Relaxed structures: P63/mmc Ru(0001) on P42/mnm SnO2(100)

12 cells of Ru(0001) on 5 of SnO2(100), with [1-100] along [010]; the film is strained by +1.6% and −1.1% in the plane and +0.0% along its normal. The learned potential PET-MAD placed the film on the substrate, for up to three pairs of terminations. DFT then relaxed up to 6 Å on each side of the interface, with the rest of the substrate held and the rest of the film rigid, and the same atoms of each slab alone.

The interface (O80Ru72Sn40), relaxed in r2SCAN+rVV10:
192
Lattice="0 4.7519 0 -16.0241 0 0 0 0 44.8" pbc="T T F"
O -12.82 1.725 7.059
O -9.615 1.725 7.059
O -6.41 1.725 7.059
O -3.206 1.725 7.059
O -0.001 1.725 7.059
Sn -14.423 2.321 8.094
Sn -11.218 2.321 8.094
Sn -8.013 2.321 8.094
Sn -4.808 2.321 8.094
Sn -1.603 2.321 8.094
O -12.819 3.425 8.953
O -9.614 3.425 8.953
O -6.41 3.425 8.953
O -3.205 3.425 8.953
O 0 3.425 8.953
O -14.423 0.973 9.611
O -11.218 0.973 9.611
O -8.013 0.973 9.611
O -4.809 0.973 9.611
O -1.604 0.973 9.611
Sn -12.821 0.005 10.495
Sn -9.616 0.005 10.495
Sn -6.411 0.005 10.495
Sn -3.206 0.005 10.495
Sn -0.001 0.005 10.495
O -14.423 3.822 11.403
O -11.218 3.822 11.403
O -8.013 3.822 11.403
O -4.809 3.822 11.403
O -1.604 3.822 11.403
O -12.819 1.451 11.955
O -9.614 1.451 11.955
O -6.41 1.451 11.955
O -3.205 1.451 11.955
O 0 1.451 11.955
Sn -14.422 2.376 12.867
Sn -11.217 2.376 12.867
Sn -8.012 2.376 12.867
Sn -4.807 2.376 12.867
Sn -1.602 2.376 12.867
O -12.819 3.3 13.791
O -9.614 3.3 13.791
O -6.41 3.3 13.791
O -3.205 3.3 13.791
O 0 3.3 13.791
O -14.422 0.923 14.32
O -11.217 0.923 14.32
O -8.012 0.923 14.32
O -4.807 0.923 14.32
O -1.602 0.923 14.32
Sn -12.819 0 15.243
Sn -9.614 0 15.243
Sn -6.41 0 15.243
Sn -3.205 0 15.243
Sn 0 0 15.243
O -14.422 3.828 16.167
O -11.217 3.828 16.167
O -8.012 3.828 16.167
O -4.807 3.828 16.167
O -1.602 3.828 16.167
O -12.819 1.452 16.696
O -9.614 1.452 16.696
O -6.41 1.452 16.696
O -3.205 1.452 16.696
O 0 1.452 16.696
Sn -14.422 2.376 17.619
Sn -11.217 2.376 17.619
Sn -8.012 2.376 17.619
Sn -4.807 2.376 17.619
Sn -1.602 2.376 17.619
O -12.819 3.3 18.543
O -9.614 3.3 18.543
O -6.41 3.3 18.543
O -3.205 3.3 18.543
O 0 3.3 18.543
O -14.422 0.923 19.072
O -11.217 0.923 19.072
O -8.012 0.923 19.072
O -4.807 0.923 19.072
O -1.602 0.923 19.072
Sn -12.819 0 19.995
Sn -9.614 0 19.995
Sn -6.41 0 19.995
Sn -3.205 0 19.995
Sn 0 0 19.995
O -4.806 3.85 20.924
O -14.425 3.846 20.959
O -11.212 3.846 20.96
O -8.017 3.851 20.951
O -1.596 3.851 20.951
O -12.817 1.481 21.394
O -9.604 1.487 21.418
O -6.414 1.475 21.439
O -3.196 1.476 21.44
O -0.007 1.487 21.419
Sn -4.805 2.401 22.348
Sn -14.422 2.334 22.361
Sn -11.212 2.332 22.361
Sn -8.015 2.382 22.381
Sn -1.594 2.384 22.382
O -6.401 3.276 23.332
O -3.207 3.274 23.335
O -12.815 3.124 23.38
O -16.003 3.166 23.442
O -9.628 3.164 23.44
O -14.388 0.712 23.663
O -11.242 0.71 23.662
O -8.068 0.776 23.709
O -4.805 0.823 23.682
O -1.541 0.778 23.71
Sn -6.428 0.105 24.701
Sn -3.182 0.108 24.7
Sn -12.814 4.656 24.732
Sn -15.961 0.009 24.788
Sn -9.669 0.002 24.788
O -7.546 2.846 25.754
O -4.78 2.796 25.755
O -2.013 2.842 25.754
O -14.166 2.131 25.924
O -11.411 2.132 25.924
Ru -14.156 3.754 27.028
Ru -11.419 3.754 27.026
Ru -7.499 1.312 27.108
Ru -4.776 1.285 27.12
Ru -2.053 1.315 27.114
Ru -6.101 3.634 27.06
Ru -3.45 3.633 27.056
Ru -15.474 1.258 27.162
Ru -12.788 1.294 27.168
Ru -10.102 1.259 27.163
Ru -8.699 3.671 27.193
Ru -0.854 3.669 27.19
Ru -8.78 2.078 29.247
Ru -6.1 2.052 29.221
Ru -3.452 2.051 29.221
Ru -0.772 2.078 29.247
Ru -12.788 4.442 29.192
Ru -15.44 4.464 29.235
Ru -10.137 4.465 29.236
Ru -14.126 2.108 29.281
Ru -11.451 2.108 29.282
Ru -7.442 4.457 29.277
Ru -4.777 4.45 29.262
Ru -2.111 4.456 29.276
Ru -12.788 1.265 31.338
Ru -15.455 1.269 31.351
Ru -10.121 1.27 31.352
Ru -7.449 1.278 31.365
Ru -4.776 1.27 31.384
Ru -2.103 1.277 31.365
Ru -6.111 3.646 31.353
Ru -3.442 3.646 31.352
Ru -14.12 3.657 31.4
Ru -11.457 3.657 31.4
Ru -8.79 3.656 31.379
Ru -0.762 3.656 31.379
Ru -14.123 2.079 33.498
Ru -11.453 2.079 33.498
Ru -8.782 2.079 33.498
Ru -6.111 2.079 33.498
Ru -3.441 2.079 33.498
Ru -0.77 2.079 33.498
Ru -15.459 4.455 33.498
Ru -12.788 4.455 33.498
Ru -10.117 4.455 33.498
Ru -7.447 4.455 33.498
Ru -4.776 4.455 33.498
Ru -2.105 4.455 33.498
Ru -15.458 1.278 35.648
Ru -12.787 1.278 35.648
Ru -10.116 1.278 35.648
Ru -7.446 1.278 35.648
Ru -4.775 1.278 35.648
Ru -2.104 1.278 35.648
Ru -14.122 3.654 35.648
Ru -11.452 3.654 35.648
Ru -8.781 3.654 35.648
Ru -6.11 3.654 35.648
Ru -3.439 3.654 35.648
Ru -0.769 3.654 35.648
Ru -14.121 2.087 37.697
Ru -11.451 2.087 37.697
Ru -8.78 2.087 37.697
Ru -6.109 2.087 37.697
Ru -3.439 2.087 37.697
Ru -0.768 2.087 37.697
Ru -15.457 4.463 37.697
Ru -12.786 4.463 37.697
Ru -10.116 4.463 37.697
Ru -7.445 4.463 37.697
Ru -4.774 4.463 37.697
Ru -2.103 4.463 37.697

The strained slab of P63/mmc Ru(0001) alone (Ru72), relaxed in r2SCAN+rVV10:
72
Lattice="0 4.7519 0 -16.0241 0 0 0 0 24" pbc="T T F"
Ru -15.449 1.247 6.75
Ru -12.778 1.247 6.75
Ru -10.107 1.247 6.75
Ru -7.436 1.247 6.75
Ru -4.766 1.247 6.75
Ru -2.095 1.247 6.75
Ru -14.113 3.623 6.75
Ru -11.443 3.623 6.75
Ru -8.772 3.623 6.75
Ru -6.101 3.623 6.75
Ru -3.43 3.623 6.75
Ru -0.76 3.623 6.75
Ru -14.113 2.055 8.789
Ru -11.443 2.055 8.789
Ru -8.772 2.055 8.789
Ru -6.101 2.055 8.789
Ru -3.43 2.055 8.789
Ru -0.76 2.055 8.789
Ru -15.449 4.431 8.789
Ru -12.778 4.431 8.789
Ru -10.107 4.431 8.789
Ru -7.436 4.431 8.789
Ru -4.766 4.431 8.789
Ru -2.095 4.431 8.789
Ru -15.449 1.252 10.913
Ru -12.778 1.252 10.913
Ru -10.107 1.252 10.913
Ru -7.437 1.252 10.913
Ru -4.766 1.252 10.913
Ru -2.095 1.252 10.913
Ru -14.113 3.628 10.913
Ru -11.443 3.628 10.913
Ru -8.772 3.628 10.913
Ru -6.101 3.628 10.913
Ru -3.43 3.628 10.913
Ru -0.76 3.628 10.913
Ru -14.113 2.056 13.056
Ru -11.443 2.056 13.056
Ru -8.772 2.056 13.056
Ru -6.101 2.056 13.056
Ru -3.43 2.056 13.056
Ru -0.76 2.056 13.056
Ru -15.449 4.432 13.056
Ru -12.778 4.432 13.056
Ru -10.107 4.432 13.056
Ru -7.437 4.432 13.056
Ru -4.766 4.432 13.056
Ru -2.095 4.432 13.056
Ru -15.447 1.256 15.205
Ru -12.777 1.256 15.205
Ru -10.106 1.256 15.205
Ru -7.436 1.256 15.205
Ru -4.765 1.256 15.205
Ru -2.094 1.256 15.205
Ru -14.112 3.632 15.205
Ru -11.441 3.632 15.205
Ru -8.771 3.632 15.205
Ru -6.1 3.632 15.205
Ru -3.429 3.632 15.205
Ru -0.759 3.632 15.205
Ru -14.111 2.064 17.255
Ru -11.441 2.064 17.255
Ru -8.77 2.064 17.255
Ru -6.099 2.064 17.255
Ru -3.429 2.064 17.255
Ru -0.758 2.064 17.255
Ru -15.447 4.44 17.255
Ru -12.776 4.44 17.255
Ru -10.105 4.44 17.255
Ru -7.435 4.44 17.255
Ru -4.764 4.44 17.255
Ru -2.093 4.44 17.255
